Relaxed point defects in ZnCN2 (R-3m)

Each is one defect in a periodic cell, named by the atoms that it adds and removes. Nearby atoms may have rearranged, and its site needn't be the most stable one. Unless it was free, the lattice is the bulk crystal's, which may come from another functional.

One interstitial C atom (C19N36Zn18, charge +4), loosely relaxed in r2SCAN+rVV10:
73
Lattice="4.8288 8.3637 0 -4.8288 8.3637 0 3.2192 1.8586 9.3319" pbc="T T T"
Zn -3.168 11.084 0.009
Zn 1.567 13.932 0.002
Zn 1.63 8.41 0.13
Zn 3.151 11.12 0.07
Zn 0.014 5.429 0.331
N -0.028 7.343 0.981
N -3.236 7.459 1.032
N -0.053 13.031 1.006
N 0.033 1.875 1.128
N -1.687 4.672 1.118
N -1.593 10.207 1.05
N 1.714 4.667 1.17
N 1.562 10.275 1.226
N 3.01 7.681 1.649
C -0.068 7.42 2.21
C 0.006 12.919 2.223
C 0.064 1.894 2.345
C -3.196 7.507 2.254
C -1.607 10.235 2.271
C 1.719 4.669 2.392
C 1.611 10.187 2.437
C 3.188 13.014 2.355
C 3.162 7.518 2.818
N -0.098 7.511 3.431
N 0.069 12.793 3.443
N -1.617 10.264 3.498
N 1.675 15.906 3.488
N 1.712 4.66 3.632
N 4.943 10.279 3.583
N 3.241 12.992 3.577
N 1.645 10.078 3.673
N 3.487 7.077 3.982
Zn 0.428 14.562 4.247
Zn 1.128 6.36 4.468
Zn -3.111 9.353 4.588
Zn -0.089 9.373 4.553
Zn 3.347 9.768 4.616
Zn -1.595 12.019 4.619
Zn 0.04 3.731 4.74
Zn 1.624 12.051 4.723
Zn 3.192 14.91 4.721
C 3.275 7.337 5.383
N 1.926 7.867 5.627
N -0.047 11.205 5.732
N 1.62 13.99 5.713
N -0.098 5.553 5.803
N 4.278 8.328 5.82
N -1.541 8.408 5.763
N 1.602 2.748 5.88
N 3.193 11.295 5.862
N 3.454 6.008 5.969
C 1.655 8.157 6.851
C 1.568 13.954 6.94
C -1.608 8.414 6.998
C 4.632 8.352 7.048
C -0.032 11.193 6.964
C 4.8 13.92 7.031
C 6.421 11.109 7.109
C 3.227 11.194 7.085
C 3.3 5.824 7.194
N 1.404 8.444 7.974
N 5.005 8.386 8.178
N -0.002 11.18 8.186
N 1.548 13.898 8.16
N 3.163 16.769 8.224
N 3.258 11.116 8.303
N 6.416 11.107 8.346
N 4.841 13.91 8.252
N 3.187 5.578 8.366
Zn 1.656 15.679 9.211
Zn 1.599 10.227 9.261
Zn -1.559 10.276 9.281
Zn 3.225 12.988 9.326

One interstitial C atom (C19N36Zn18, charge +3, atomic moments summing to 0.6 μB), loosely relaxed in r2SCAN+rVV10:
73
Lattice="4.8288 8.3637 0 -4.8288 8.3637 0 3.2192 1.8586 9.3319" pbc="T T T"
Zn -3.21 11.122 0.002
Zn 1.617 8.394 0.098
Zn 3.196 11.164 0.052
Zn 0.026 5.514 0.226
N -0.065 7.411 1.049
N -3.25 7.458 1.026
N -0.068 13.064 1.007
N 0.007 1.846 1.132
N -1.661 4.693 1.119
N -1.625 10.237 1.058
N 1.7 4.652 1.185
N 1.559 10.288 1.2
N 3.015 7.667 1.59
C -3.194 7.5 2.248
C 0.014 12.937 2.22
C 0.044 1.869 2.349
C -0.079 7.46 2.272
C -1.626 10.267 2.281
C 1.692 4.663 2.402
C 1.615 10.194 2.41
C 3.214 13.023 2.351
C 3.173 7.494 2.759
N 0.098 12.799 3.438
N -0.086 7.523 3.5
N -1.624 10.302 3.508
N 1.695 15.9 3.48
N 1.674 4.662 3.644
N 1.66 10.081 3.645
N 4.924 10.257 3.587
N 3.265 12.996 3.576
N 3.512 7.078 3.917
Zn 0.452 14.56 4.28
Zn 1.145 6.354 4.523
Zn -0.095 9.394 4.546
Zn -3.117 9.364 4.601
Zn 3.342 9.683 4.645
Zn 0.034 3.72 4.731
Zn 1.651 12.03 4.681
Zn -1.585 12.112 4.671
Zn 3.21 14.907 4.713
C 3.308 7.283 5.326
N 1.986 7.879 5.631
N -0.022 11.186 5.728
N 1.657 13.95 5.712
N -0.105 5.542 5.832
N 4.361 8.216 5.825
N -1.571 8.414 5.768
N 1.612 2.765 5.866
N 3.413 5.912 5.892
N 3.205 11.242 5.853
C 1.766 8.101 6.888
C 1.597 13.942 6.94
C -0.014 11.175 6.961
C 3.181 16.79 7.001
C 4.529 8.202 7.102
C 6.419 11.131 7.094
C 3.22 11.178 7.08
C 4.795 13.929 7.057
C 3.326 5.9 7.164
N 1.467 8.394 8.01
N 0.002 11.17 8.183
N 1.569 13.911 8.159
N 3.115 16.787 8.227
N 3.236 5.606 8.348
N 4.854 8.373 8.263
N 3.231 11.136 8.299
N 6.405 11.137 8.329
N 4.838 13.935 8.278
Zn 1.594 15.712 9.221
Zn 1.585 10.241 9.275
Zn -1.581 10.283 9.274
Zn 3.21 13.005 9.329
Zn 4.794 15.804 9.33

N in place of one Zn atom (C18N37Zn17, charge +1), loosely relaxed in r2SCAN+rVV10:
72
Lattice="4.8288 8.3637 0 -4.8288 8.3637 0 3.2192 1.8586 9.3319" pbc="T T T"
Zn 3.028 5.246 0.007
Zn -0.035 5.474 0.011
Zn -0.08 11.048 0.023
N -0.388 16.002 0.016
Zn 1.713 13.756 0.182
N 3.578 7.19 0.908
N -1.55 4.461 1.116
N 1.544 4.489 1.135
N -1.692 10.105 1.097
N 1.52 10.124 1.105
N -0.038 12.952 1.097
N -0.084 1.824 1.154
N 0.202 7.286 1.179
N -2.957 7.169 1.286
C 3.533 7.65 2.124
C -1.569 4.584 2.338
C -1.639 10.176 2.321
C 1.586 10.212 2.326
C -0.013 13.075 2.325
C 1.608 4.641 2.353
C 0.135 7.405 2.391
C 4.787 10.274 2.36
C -3.035 7.379 2.476
N 3.331 7.745 3.284
N -1.582 10.254 3.546
N 1.661 10.297 3.549
N 0.024 13.191 3.543
N 1.66 4.774 3.573
N 0.063 7.514 3.624
N 4.816 10.325 3.599
N 3.236 13.064 3.557
N 1.725 15.925 3.709
Zn 1.563 1.073 4.576
Zn -1.553 6.502 4.641
Zn 0.063 9.408 4.61
Zn 0.032 3.775 4.685
Zn 3.237 3.789 4.665
Zn 3.249 9.432 4.72
Zn 1.629 12.152 4.659
Zn 1.558 6.541 4.764
Zn 0.119 14.931 4.755
N 1.668 2.845 5.723
N 3.248 5.752 5.716
N 0.021 11.273 5.665
N -0.024 5.652 5.808
N 1.706 8.436 5.793
N 4.863 8.435 5.788
N 3.231 11.252 5.809
N 1.682 14.015 5.789
N -1.329 8.578 6.08
C 3.206 5.608 6.945
C 0.018 11.197 6.905
C 6.297 11.189 6.946
C 1.62 8.344 7.015
C 4.828 8.339 7.012
C 3.129 11.145 7.024
C 1.618 13.917 7.01
C 4.751 13.995 7.04
C -1.537 8.721 7.234
N -0.011 11.089 8.11
N 6.07 11.178 8.139
N 3.163 5.465 8.16
N 1.523 8.257 8.241
N 4.788 8.255 8.24
N 3.026 11.04 8.244
N 1.547 13.798 8.227
N 4.7 13.961 8.26
N 2.831 16.906 8.438
Zn 4.611 10.197 9.204
Zn 4.675 4.41 9.328
Zn 1.382 10.147 9.287
Zn 6.434 12.817 9.326

N in place of one Zn atom (C18N37Zn17, charge +3), loosely relaxed in r2SCAN+rVV10:
72
Lattice="4.8288 8.3637 0 -4.8288 8.3637 0 3.2192 1.8586 9.3319" pbc="T T T"
Zn 3.312 5.785 0.008
Zn -1.708 3.054 0.062
Zn 1.688 3.073 0.05
Zn -1.663 8.377 0.144
Zn 1.582 8.394 0.126
N -0.037 1.824 0.748
N -1.626 4.787 1.105
N -0.034 7.528 1.111
N -1.677 10.236 1.117
N 1.644 10.296 1.119
N -0.071 13.043 1.084
N 1.507 4.728 1.184
N -3.198 7.443 1.162
N 3.054 7.443 1.215
C 4.826 9.851 2.007
C -1.598 4.702 2.328
C 0.011 7.452 2.339
C -1.646 10.253 2.349
C 1.618 10.259 2.35
C -0.019 13.001 2.308
C 1.5 4.595 2.397
C 3.129 7.378 2.422
C 1.622 15.749 2.373
N 4.845 9.889 3.192
N 0.039 12.954 3.537
N 1.519 4.484 3.628
N 0.05 7.38 3.557
N 1.591 10.218 3.581
N -1.62 10.268 3.582
N 3.252 12.999 3.552
N 1.608 15.717 3.612
N 3.207 7.338 3.662
Zn -1.58 12.126 4.489
Zn 0.022 9.197 4.636
Zn 1.686 12.061 4.603
Zn 1.646 17.52 4.649
Zn 1.623 6.485 4.723
Zn 3.203 9.209 4.673
Zn 4.778 12.185 4.722
Zn 0.02 14.821 4.663
Zn 3.206 14.849 4.67
N -1.57 8.328 5.682
N 3.365 11.082 5.697
N 3.213 5.395 5.767
N 0.014 5.598 5.796
N 4.847 8.319 5.776
N 1.616 8.356 5.8
N 1.592 13.802 5.766
N 1.567 2.548 5.944
N 0.021 11.011 5.95
C -1.587 8.278 6.921
C 3.354 11.134 6.941
C 3.211 5.53 6.988
C 0.013 5.602 7.023
C 1.613 8.448 7.023
C 4.86 8.359 7.005
C 1.588 13.842 6.994
C 1.884 2.628 7.089
C -0.269 11.067 7.102
N 3.226 16.629 8.131
N 3.206 5.677 8.21
N 4.871 8.405 8.234
N 1.605 8.527 8.248
N 3.331 11.189 8.162
N 1.601 13.902 8.22
N 4.829 13.982 8.248
N 6.847 11.145 8.359
N -0.409 11.225 8.37
N 3.219 2.721 9.03
Zn -0.065 7.592 9.329
Zn 3.208 7.564 9.328
Zn 3.213 13.053 9.303

N in place of one Zn atom (C18N37Zn17, charge -1), loosely relaxed in r2SCAN+rVV10:
72
Lattice="4.8288 8.3637 0 -4.8288 8.3637 0 3.2192 1.8586 9.3319" pbc="T T T"
Zn -0.055 5.543 0.004
Zn -0.043 11.125 0.002
N 3.085 7.335 1.021
N -1.648 4.642 1.084
N 1.636 4.708 1.07
N 0.051 7.442 1.07
N -1.655 10.192 1.08
N 1.552 10.186 1.114
N -0.069 12.973 1.114
N -0.04 2.183 1.204
N -3.004 7.259 1.194
N 4.223 8.027 1.265
C -1.614 4.647 2.312
C 1.64 4.68 2.297
C 0.039 7.447 2.298
C 3.454 7.559 2.333
C -1.614 10.217 2.306
C 1.603 10.204 2.339
C -0.015 13.011 2.338
C 0.007 2.017 2.403
C -3.084 7.362 2.4
N 1.639 4.649 3.525
N 0.021 7.45 3.525
N -1.57 10.243 3.53
N 3.241 13.011 3.541
N 3.228 7.436 3.555
N 1.662 10.218 3.565
N 4.871 10.217 3.629
N 0.038 13.057 3.564
N 1.652 15.825 3.628
Zn 1.656 6.521 4.593
Zn 0.054 3.723 4.678
Zn -1.564 6.538 4.686
Zn -3.163 9.324 4.682
Zn 0.017 9.321 4.684
Zn 3.278 9.303 4.675
Zn -1.578 12.074 4.68
Zn 1.625 12.081 4.659
Zn 0.052 14.907 4.672
N 3.267 5.607 5.734
N 1.659 8.374 5.738
N 0.021 11.165 5.723
N 1.681 2.807 5.771
N 0.035 5.592 5.771
N -1.553 8.42 5.761
N 4.876 8.377 5.776
N 3.237 11.178 5.781
N 1.653 13.936 5.777
C 3.225 5.59 6.963
C 4.812 8.346 6.997
C 1.623 8.356 6.966
C 0.027 11.168 6.967
C 3.186 11.16 7.003
C 6.385 11.173 7.004
C 1.602 13.902 6.999
C 4.826 13.934 7.003
C 3.217 16.671 6.995
N 3.185 5.569 8.187
N 1.584 8.339 8.191
N 4.756 8.318 8.219
N 3.131 11.138 8.23
N 0.046 11.179 8.177
N 6.23 11.195 8.208
N 1.547 13.866 8.225
N 4.791 13.912 8.228
N 3.16 16.524 8.198
Zn 4.713 10.234 9.197
Zn 1.57 15.687 9.197
Zn 4.74 4.54 9.311
Zn 1.473 10.198 9.305
Zn 6.423 12.948 9.318
Zn 4.765 15.813 9.317

N in place of one Zn atom (C18N37Zn17, charge -3), loosely relaxed in r2SCAN+rVV10:
72
Lattice="4.8288 8.3637 0 -4.8288 8.3637 0 3.2192 1.8586 9.3319" pbc="T T T"
Zn 1.585 2.757 0.029
Zn -3.241 5.632 0.009
Zn -0.006 5.6 0.011
Zn 1.691 8.376 0.007
Zn 0.003 11.149 0.013
Zn 3.246 11.123 0.043
Zn -1.578 13.984 0.013
N -1.641 4.661 1.12
N 1.635 4.66 1.089
N -0.007 7.43 1.081
N -1.582 10.217 1.104
N 0.005 2.034 1.165
N -3.051 7.375 1.152
N 3.069 7.377 1.174
N 1.591 10.227 1.162
N 0.003 12.903 1.223
C 1.624 4.669 2.317
C 0.014 7.431 2.309
C -1.587 10.251 2.328
C 3.198 13.029 2.349
C 0.001 1.922 2.372
C -3.17 7.417 2.356
C 3.16 7.422 2.377
C 1.598 10.236 2.386
C -0.007 12.968 2.436
N 1.614 4.676 3.542
N 0.031 7.441 3.533
N -1.6 10.283 3.548
N 3.231 7.448 3.618
N 1.608 10.242 3.613
N 4.829 10.196 3.61
N 3.209 13.03 3.577
N 1.563 15.808 3.592
N -0.016 13.039 3.668
Zn 0.017 3.695 4.668
Zn 3.224 3.708 4.73
Zn 1.603 6.535 4.66
Zn 4.838 6.545 4.661
Zn -3.163 9.278 4.73
Zn -0.079 9.292 4.745
Zn 3.231 9.293 4.658
Zn 1.583 12.083 4.73
Zn 3.187 14.914 4.789
N 1.634 2.807 5.74
N -1.608 8.311 5.705
N 0.032 5.561 5.788
N 3.191 5.601 5.796
N 1.605 8.386 5.758
N 4.814 8.377 5.803
N -0.027 11.148 5.753
N 3.219 11.171 5.812
N 1.585 13.924 5.821
C 3.201 5.611 7.021
C 1.618 8.367 6.985
C 4.818 8.373 7.027
C -1.615 8.561 6.991
C 3.224 11.149 7.042
C 0.115 11.254 6.981
C 6.312 11.278 6.97
C 4.838 13.915 7.023
C 1.603 13.915 7.052
N -1.634 9.494 7.858
N 6.111 11.412 8.149
N 3.214 5.62 8.246
N 1.632 8.346 8.207
N 0.307 11.392 8.16
N 4.815 13.916 8.244
N 4.819 8.367 8.251
N 3.23 11.119 8.264
N 1.617 13.918 8.272
N 3.222 16.29 8.264
Zn 1.533 10.231 9.33

N in place of one Zn atom (C18N37Zn17, charge +2, atomic moments summing to 0.8 μB), loosely relaxed in r2SCAN+rVV10:
72
Lattice="4.8288 8.3637 0 -4.8288 8.3637 0 3.2192 1.8586 9.3319" pbc="T T T"
Zn 1.677 3.052 0.018
Zn 3.301 5.774 0.004
Zn -1.704 3.037 0.053
Zn -1.649 8.379 0.136
Zn 1.601 8.396 0.119
N -0.038 1.822 0.755
N -1.619 4.771 1.102
N -0.021 7.523 1.108
N -1.666 10.233 1.11
N 1.637 10.287 1.12
N -0.056 13.049 1.098
N 1.522 4.706 1.183
N -3.163 7.441 1.171
N 3.067 7.434 1.213
C 4.823 9.848 2.01
C -1.595 4.686 2.324
C 0.016 7.44 2.335
C -1.645 10.243 2.342
C 1.612 10.239 2.35
C -0.01 12.989 2.32
C 1.513 4.579 2.396
C 3.138 7.371 2.42
C 1.637 15.745 2.38
N 4.845 9.873 3.197
N 0.04 12.926 3.549
N 3.25 12.981 3.549
N 1.528 4.476 3.628
N 0.047 7.361 3.554
N 1.586 10.189 3.58
N -1.626 10.251 3.574
N 1.606 15.708 3.618
N 3.214 7.329 3.66
Zn -1.582 12.11 4.52
Zn 0.02 9.192 4.646
Zn 1.682 12.052 4.6
Zn 1.626 6.477 4.714
Zn 3.212 9.2 4.673
Zn 4.78 12.182 4.727
Zn 0.021 14.817 4.662
Zn 3.206 14.849 4.67
Zn 1.639 17.514 4.656
N -1.568 8.333 5.683
N 3.349 11.078 5.695
N 3.221 5.404 5.769
N 0.016 5.588 5.798
N 1.619 8.342 5.798
N 4.848 8.319 5.789
N 1.605 13.804 5.769
N 1.564 2.564 5.933
N 0.007 11.017 5.94
C -1.59 8.287 6.924
C 3.339 11.141 6.94
C 0.012 5.601 7.025
C 3.213 5.561 6.988
C 1.607 8.449 7.019
C 4.857 8.374 7.016
C 1.596 13.857 6.995
C 1.859 2.664 7.085
C -0.275 11.088 7.096
N 3.217 16.632 8.133
N 3.201 5.721 8.206
N 4.866 8.432 8.245
N 1.592 8.543 8.243
N 3.321 11.206 8.159
N 1.601 13.929 8.222
N 4.826 13.99 8.249
N 6.816 11.232 8.343
N -0.414 11.278 8.354
N 3.203 2.682 9.04
Zn -0.072 7.605 9.331
Zn 3.21 7.568 9.324
Zn 3.207 13.066 9.319

N in place of one Zn atom (C18N37Zn17, charge -2, atomic moments summing to 0.7 μB), loosely relaxed in r2SCAN+rVV10:
72
Lattice="4.8288 8.3637 0 -4.8288 8.3637 0 3.2192 1.8586 9.3319" pbc="T T T"
Zn 1.571 2.746 0.024
Zn -0.002 5.593 0.01
Zn -1.684 8.363 0.004
Zn 1.688 8.368 0.011
Zn 0.007 11.135 0.008
Zn 3.257 11.11 0.038
Zn 3.21 5.569 0.094
Zn 1.624 13.934 0.089
N 0.004 1.997 1.149
N -1.602 4.637 1.149
N 1.602 4.632 1.115
N -3.074 7.339 1.148
N -0.006 7.428 1.088
N -1.585 10.223 1.09
N 1.593 10.227 1.147
N 3.094 7.348 1.156
N 0 12.951 1.198
C 1.601 4.655 2.342
C 0.007 7.437 2.315
C -1.592 10.249 2.314
C -0.006 1.903 2.356
C -3.181 7.407 2.354
C 3.172 7.408 2.363
C 1.602 10.236 2.37
C -0.004 12.994 2.418
C 3.221 13.021 2.375
N 0.019 7.453 3.543
N -1.603 10.273 3.535
N 1.601 4.678 3.568
N 3.228 7.452 3.603
N 1.612 10.243 3.598
N 4.816 10.195 3.596
N -0.008 13.042 3.646
N 3.215 13.038 3.605
N 1.565 15.823 3.59
Zn 3.215 3.717 4.725
Zn 1.606 6.533 4.665
Zn 4.829 6.548 4.667
Zn -3.197 9.306 4.661
Zn -0.046 9.311 4.678
Zn 3.233 9.296 4.66
Zn 1.597 12.083 4.729
Zn 4.837 12.053 4.678
Zn 3.195 14.891 4.728
N 1.634 2.788 5.728
N -1.605 8.309 5.703
N -0.026 11.142 5.736
N 0.026 5.57 5.825
N 3.205 5.604 5.788
N 1.597 8.387 5.766
N 4.826 8.375 5.803
N 3.215 11.163 5.818
N 1.588 13.934 5.835
C 3.208 5.612 7.014
C 1.604 8.365 6.993
C 4.831 8.365 7.028
C -1.612 8.538 6.953
C 3.222 11.149 7.048
C 0.118 11.253 6.964
C 6.311 11.269 6.956
C 1.614 13.967 7.062
C 4.828 13.966 7.053
N -1.628 9.466 7.927
N 0.292 11.371 8.149
N 6.127 11.391 8.141
N 3.215 5.62 8.24
N 1.607 8.346 8.218
N 3.22 16.405 8.238
N 4.842 8.357 8.253
N 3.227 11.128 8.271
N 1.635 13.997 8.287
N 4.802 13.996 8.28

Zn in place of one N atom (C18N35Zn19, charge +1), loosely relaxed in r2SCAN+rVV10:
72
Lattice="4.8288 8.3637 0 -4.8288 8.3637 0 3.2192 1.8586 9.3319" pbc="T T T"
Zn 1.576 8.408 0.132
Zn -1.445 13.803 0.115
Zn -0.108 5.483 0.177
N 0.009 1.797 1.003
N 3.225 7.361 1.018
N -1.592 10.193 1.037
N 1.646 4.597 1.126
N -3.24 7.392 1.086
N 1.633 10.188 1.113
N 0.083 12.902 1.111
N -1.62 4.573 1.153
N -0.076 7.45 1.213
C -0.004 1.904 2.228
C 3.167 7.403 2.249
C -3.226 7.448 2.306
C 1.608 10.238 2.336
C -1.569 10.252 2.258
C 0.034 12.97 2.332
C 1.623 4.642 2.355
C -0.059 7.479 2.434
C 3.189 13.009 2.38
N 3.107 7.449 3.471
N -1.543 10.312 3.486
N 4.818 10.366 3.45
N 1.615 15.868 3.541
N 1.6 4.694 3.582
N 1.583 10.291 3.561
N -0.009 13.031 3.555
N 3.167 13.076 3.602
N -0.031 7.499 3.665
Zn -3.099 9.449 4.403
Zn 3.142 9.371 4.516
Zn -0.05 14.817 4.478
Zn -0.024 3.771 4.657
Zn 3.197 3.772 4.674
Zn 1.571 6.555 4.678
Zn -0.002 9.341 4.704
Zn 1.604 12.123 4.712
Zn 3.192 14.929 4.69
N 1.577 2.77 5.718
N 3.227 5.671 5.749
N -0.03 11.213 5.736
N -0.024 5.606 5.787
N -1.68 8.446 5.776
N 1.615 8.424 5.807
N 3.221 11.189 5.782
N 1.56 14.026 5.766
Zn 4.888 8.454 5.852
C 3.231 5.617 6.982
C -1.598 8.367 6.997
C 1.623 8.365 7.032
C 3.236 11.129 7.009
C 6.414 11.108 6.953
C -0.008 11.153 6.967
C 4.832 13.914 7.01
C 1.6 13.952 6.991
C 5.369 8.114 7.697
N 3.231 5.557 8.206
N 0.015 11.094 8.188
N 3.247 11.071 8.236
N 6.411 11.084 8.176
N 1.633 13.888 8.218
N 4.854 13.863 8.239
N 3.299 16.649 8.223
N 1.621 8.308 8.262
N 4.535 8.379 8.484
Zn 1.624 4.594 9.285
Zn 0.04 7.375 9.312
Zn -1.604 10.171 9.281
Zn 1.598 10.174 9.322
Zn 3.24 12.942 9.27
Zn 0.006 12.972 9.293

Zn in place of one N atom (C18N35Zn19, charge +3), loosely relaxed in r2SCAN+rVV10:
72
Lattice="4.8288 8.3637 0 -4.8288 8.3637 0 3.2192 1.8586 9.3319" pbc="T T T"
Zn 1.606 2.82 0.009
Zn -1.563 13.897 0.016
Zn -1.581 2.88 0.075
Zn -0.035 5.574 0.072
Zn 1.589 8.521 0.193
N 3.16 7.409 1.023
N -1.63 4.7 1.127
N 1.632 4.669 1.147
N -3.245 7.441 1.061
N 0.036 7.437 1.082
N -1.597 10.263 1.072
N 1.579 10.349 1.138
N 0.016 13.072 1.107
N 0.01 1.974 1.376
C 3.192 7.303 2.246
C 0.011 7.44 2.321
C -1.584 10.25 2.291
C -0.008 12.953 2.326
C 3.204 13.012 2.35
C 1.563 15.676 2.275
C 1.594 4.607 2.367
C 1.582 10.298 2.355
C 4.843 10.095 2.558
N 3.229 7.204 3.473
N -0.013 7.446 3.546
N -1.575 10.228 3.526
N -0.027 12.828 3.548
N 1.548 15.553 3.504
N 1.576 4.549 3.603
N 1.595 10.244 3.586
N 3.188 12.958 3.577
N 4.842 9.747 3.767
Zn -2.908 9.006 4.248
Zn 2.949 9.02 4.3
Zn -0.012 14.595 4.558
Zn -0.046 4.081 4.682
Zn 1.629 6.455 4.702
Zn 0.011 9.292 4.721
Zn -1.624 12.014 4.685
Zn 1.597 12.032 4.714
Zn 3.205 14.835 4.686
N -1.704 8.382 5.703
N 1.718 8.376 5.733
Zn 4.906 10.05 5.678
N 3.272 5.621 5.802
N 0.005 5.756 5.809
N 0.007 11.11 5.823
N 3.327 11.298 5.846
N 1.577 13.941 5.761
N 1.614 2.922 5.937
C 4.838 8.58 6.943
C 3.138 16.759 6.939
C 3.258 5.619 7.034
C 0.009 5.678 7.039
C 1.691 8.397 6.968
C 1.586 13.965 6.992
C -0.016 11.156 7.051
C 3.257 11.27 7.085
C 1.664 2.93 7.171
N 4.8 8.164 8.036
N 1.635 8.402 8.188
N 1.605 13.986 8.217
N 3.181 16.754 8.157
N 3.234 5.613 8.262
N -0.036 11.204 8.281
N 3.229 11.193 8.299
N 4.839 13.975 8.256
N 6.496 11.258 8.394
Zn -0.002 7.46 9.292
Zn -1.595 10.213 9.32
Zn 1.599 10.238 9.329
Zn 3.204 13.096 9.33

Zn in place of one N atom (C18N35Zn19, charge -1), loosely relaxed in r2SCAN+rVV10:
72
Lattice="4.8288 8.3637 0 -4.8288 8.3637 0 3.2192 1.8586 9.3319" pbc="T T T"
Zn 1.59 13.813 0.031
Zn -1.509 13.73 0.134
Zn -0.157 5.403 0.198
N -0.063 1.714 0.911
N -1.652 10.123 1.006
N 3.237 7.249 1.075
N -3.307 7.34 1.075
N 1.588 10.078 1.111
N 1.613 4.46 1.17
N -1.672 4.57 1.202
N -0.157 7.406 1.238
N 0.01 12.838 1.212
C -0.079 1.939 2.122
C -1.527 10.286 2.216
C 3.183 7.412 2.291
C -3.205 7.529 2.278
C 1.634 10.238 2.327
C 1.626 4.639 2.387
C -0.057 7.512 2.445
C 0.015 13.065 2.422
C 3.2 13.083 2.416
N 4.769 10.519 3.323
N -1.411 10.453 3.423
N 3.122 7.579 3.502
N 1.678 10.393 3.545
N 1.733 16.096 3.492
N 1.631 4.828 3.599
N 3.241 13.212 3.637
N 0.029 13.292 3.626
N 0.045 7.604 3.673
Zn 1.717 1.33 4.227
Zn 3.298 9.401 4.587
Zn 0.064 3.826 4.738
Zn -1.605 6.694 4.675
Zn 1.617 6.664 4.681
Zn 4.824 6.843 4.69
Zn 0.059 9.459 4.677
Zn 1.64 12.259 4.669
Zn 3.188 3.91 4.862
N 1.673 2.811 5.652
N 0.052 11.329 5.726
N 0.047 5.711 5.834
N 3.248 5.839 5.8
N -1.533 8.498 5.805
N 1.662 8.556 5.824
N 3.225 11.315 5.761
N 1.643 14.149 5.794
Zn 5.189 8.936 6.059
C 6.123 10.589 6.817
C 0.009 11.159 6.945
C 3.221 5.685 7.014
C -1.564 8.327 7.013
C 1.62 8.393 7.037
C 3.186 11.166 6.983
C 1.641 13.969 7.005
C 4.837 13.952 7.045
C 5.139 7.883 7.661
N 6.278 10.954 8.065
N 3.194 5.504 8.229
N -0.047 10.991 8.153
N 3.139 11.02 8.199
N 1.616 13.796 8.225
N 3.224 16.526 8.237
N 1.567 8.237 8.257
N 4.809 13.825 8.275
N 4.52 8.272 8.602
Zn 6.435 12.727 9.011
Zn 7.928 10.093 9.186
Zn 1.559 10.106 9.319
Zn 4.84 10.197 9.328
Zn -0.033 12.9 9.275
Zn 3.231 12.881 9.322

Zn in place of one N atom (C18N35Zn19, charge -3), loosely relaxed in r2SCAN+rVV10:
72
Lattice="4.8288 8.3637 0 -4.8288 8.3637 0 3.2192 1.8586 9.3319" pbc="T T T"
Zn -0.036 5.432 0.055
Zn -1.482 13.718 0.076
N 0.174 1.677 1.025
N -3.081 7.319 1.024
N 3.322 7.299 1.024
N -1.45 4.514 1.127
N 0.146 7.34 1.075
N -1.421 10.091 1.133
N 1.751 10.154 1.131
N 0.173 12.913 1.128
N 1.904 4.296 1.271
C -3.208 7.363 2.25
C 3.129 7.355 2.235
C 4.715 10.29 2.206
C -0.012 7.433 2.294
C -1.563 10.228 2.339
C 1.592 10.218 2.342
C 0.011 13.015 2.348
C 3.199 13.016 2.343
C 1.658 4.525 2.436
N 4.362 10.553 3.333
N 2.948 7.422 3.444
N -0.169 7.525 3.507
N 3.016 13.147 3.542
N 1.495 15.788 3.465
N 1.439 4.739 3.634
N 1.449 10.291 3.563
N -1.709 10.366 3.557
N -0.145 13.124 3.557
Zn 3.06 9.255 4.472
Zn -3.012 9.28 4.586
Zn 3.199 3.88 4.687
Zn 1.519 6.549 4.66
Zn -1.644 6.57 4.666
Zn 4.746 6.765 4.665
Zn -0.025 9.393 4.669
Zn 4.847 12.04 4.674
Zn 1.581 12.221 4.685
N 0.035 11.352 5.743
N -0.024 5.762 5.802
N 3.261 5.851 5.782
N -1.44 8.441 5.777
N 1.497 8.427 5.757
N 3.237 11.466 5.827
N 1.578 14.193 5.786
N 1.706 3.259 5.91
Zn 4.841 9.044 5.89
C 3.246 5.618 6.99
C -1.534 8.297 6.99
C 1.565 8.3 6.968
C 0.028 11.142 6.956
C 3.171 11.28 7.033
C 1.586 13.932 6.991
C 4.815 13.956 7.011
C 1.692 2.982 7.091
C 4.823 8.639 7.672
N 3.216 5.366 8.191
N 1.64 8.184 8.192
N 0.003 10.922 8.161
N 3.166 11.053 8.245
N 1.597 13.664 8.189
N 4.827 13.784 8.233
N 3.218 16.521 8.207
N 6.458 11.04 8.286
N 4.867 7.726 8.484
Zn 1.683 4.534 9.323
Zn 0.064 7.323 9.302
Zn 1.657 10.106 9.279
Zn 4.852 10.204 9.29
Zn 0.043 12.867 9.321
Zn 3.267 12.91 9.321
Zn 3.252 18.452 9.29
